Relaxed structures: R32 Ni3Se2(10-11) on I4/mmm Ba3In2O6(001)

1 cell of Ni3Se2(10-11) on 1 of Ba3In2O6(001), with [01-1-1] along [010]; the film is strained by +0.7% and −0.5% in the plane and +0.1% along its normal. The learned potential PET-MAD placed the film on the substrate, for up to three pairs of terminations. DFT then relaxed up to 6 Å on each side of the interface, with the rest of the substrate held and the rest of the film rigid, and the same atoms of each slab alone.

The interface (9 Ba, 6 In, 9 Ni, 18 O and 6 Se atoms), relaxed in r2SCAN+rVV10:
48
Lattice="4.1927 0 0 0 4.1927 0 0 0 56" pbc="T T F"
O 2.092 2.101 6.593
Ba 0.002 4.19 6.915
In 2.096 2.098 8.652
O 2.096 0.001 9.053
O 4.192 2.096 9.05
Ba 4.192 4.191 10.861
O 2.096 0 12.675
O 0 2.096 12.675
In 2.096 2.096 13.069
Ba 0 0 14.813
O 2.096 2.096 15.151
O 0 0 17.359
Ba 2.096 2.096 17.697
In 0 0 19.441
O 2.096 0 19.835
O 0 2.096 19.835
Ba 2.096 2.096 21.641
O 2.096 0 23.447
O 0 2.096 23.447
In 0 0 23.841
Ba 2.096 2.096 25.586
O 0 0 25.924
O 2.096 2.096 28.132
Ba 0 0 28.47
In 2.096 2.096 30.214
O 2.096 0 30.608
O 0 2.096 30.608
Ba 0 4.188 32.387
O 0.008 2.088 34.22
O 2.082 4.182 34.245
In 2.092 2.085 34.598
Ba 4.083 4.177 36.276
O 2.399 2.077 36.681
Ni 2.501 2.123 38.698
Se 1.515 0.038 38.917
Ni 3.598 0.009 39.864
Se 3.54 2.085 40.906
Ni 1.46 3.147 40.937
Se 1.367 0.053 42.987
Ni 2.448 2.129 43.013
Ni 3.472 0.023 44.051
Se 3.508 2.101 45.121
Ni 1.389 3.187 45.094
Se 1.283 0.11 47.144
Ni 2.443 2.163 47.17
Ni 3.367 0.075 48.26
Ni 1.211 3.092 49.094
Se 3.321 2.173 49.411

The strained slab of R32 Ni3Se2(10-11) alone (9 Ni and 6 Se atoms), relaxed in r2SCAN+rVV10:
15
Lattice="4.1927 0 0 0 4.1927 0 0 0 24" pbc="T T F"
Se 1.45 4.03 6.651
Ni 2.402 1.928 6.94
Ni 3.548 4.075 7.786
Se 3.59 1.992 8.907
Ni 1.448 3.131 8.863
Se 1.393 0.022 10.928
Ni 2.475 2.106 10.96
Ni 3.5 4.185 12.001
Ni 1.417 3.156 13.044
Se 3.536 2.07 13.071
Se 1.311 0.08 15.094
Ni 2.471 2.132 15.12
Ni 3.394 0.044 16.211
Ni 1.239 3.061 17.044
Se 3.349 2.142 17.361
